Relaxed crystal structures

Zr2TeI2 (P63/mmc), relaxed in rev-vdW-DF2:
{"group": "P6_3/mmc", "cell": {"a": 3.8, "c": 22.378}, "sites": [["Zr", "4f", "1/3", "2/3", 0.1652], ["I", "4f", "1/3", "2/3", 0.5775], ["Te", "2d", "1/3", "2/3", 0.75]]}

ZrI2 (P63/mmc), relaxed in rev-vdW-DF2:
{"group": "P6_3/mmc", "cell": {"a": 3.785, "c": 14.743}, "sites": [["Zr", "2c", "1/3", "2/3", 0.25], ["I", "4f", "1/3", "2/3", 0.6177]]}

Hf2TeI2 (R3m), relaxed in rev-vdW-DF2:
{"group": "R3m", "cell": {"a": 3.755, "c": 33.538}, "sites": [["Hf", "3a", 0, 0, 0.3899], ["Hf", "3a", 0, 0, 0.2778], ["I", "3a", 0, 0, 0.1151], ["I", "3a", 0, 0, 0.8858], ["Te", "3a", 0, 0, 0.0005]]}

Ge2TeBr2 (R-3m), relaxed in rev-vdW-DF2:
{"group": "R-3m", "cell": {"a": 4.126, "c": 29.079}, "sites": [["Ge", "6c", 0, 0, 0.3949], ["Br", "6c", 0, 0, 0.2179], ["Te", "3a", 0, 0, 0]]}

Zr2TeI2 (P-62c), relaxed in rev-vdW-DF2:
{"group": "P-62c", "cell": {"a": 10.055, "c": 22.919}, "sites": [["Te", "2c", "1/3", "2/3", 0.25], ["Te", "6h", 0.4768, 0.0954, 0.25], ["Te", "6h", 0.1903, 0.2388, 0.25], ["I", "4f", "1/3", "2/3", 0.0808], ["I", "12i", 0.4765, 0.0961, 0.0812], ["I", "12i", 0.1894, 0.2386, 0.0822], ["Zr", "4f", "2/3", "1/3", 0.1672], ["Zr", "12i", 0.8096, 0.7609, 0.1675], ["Zr", "12i", 0.5231, 0.9044, 0.1671]]}

Zr2TeI2 (Cm), relaxed in rev-vdW-DF2:
{"group": "Cm", "cell": {"a": 22.349, "b": 3.758, "c": 6.888, "beta": 94.2}, "sites": [["Te", "2a", 0.0113, 0, 0.0023], ["Te", "2a", 0.4822, 0, 0.4959], ["Zr", "2a", 0.077, 0, 0.4007], ["Zr", "2a", 0.5824, 0, 0.7812], ["Zr", "2a", 0.4164, 0, 0.8627], ["Zr", "2a", 0.9113, 0, 0.2408], ["I", "2a", 0.1781, 0, 0.6955], ["I", "2a", 0.6549, 0, 0.1894], ["I", "2a", 0.3155, 0, 0.1117], ["I", "2a", 0.8387, 0, 0.6132]]}

Zr2TeI2 (R3m), relaxed in rev-vdW-DF2:
{"group": "R3m", "cell": {"a": 3.802, "c": 33.561}, "sites": [["Zr", "3a", 0, 0, 0.3898], ["Zr", "3a", 0, 0, 0.2768], ["I", "3a", 0, 0, 0.1149], ["I", "3a", 0, 0, 0.885], ["Te", "3a", 0, 0, 0]]}
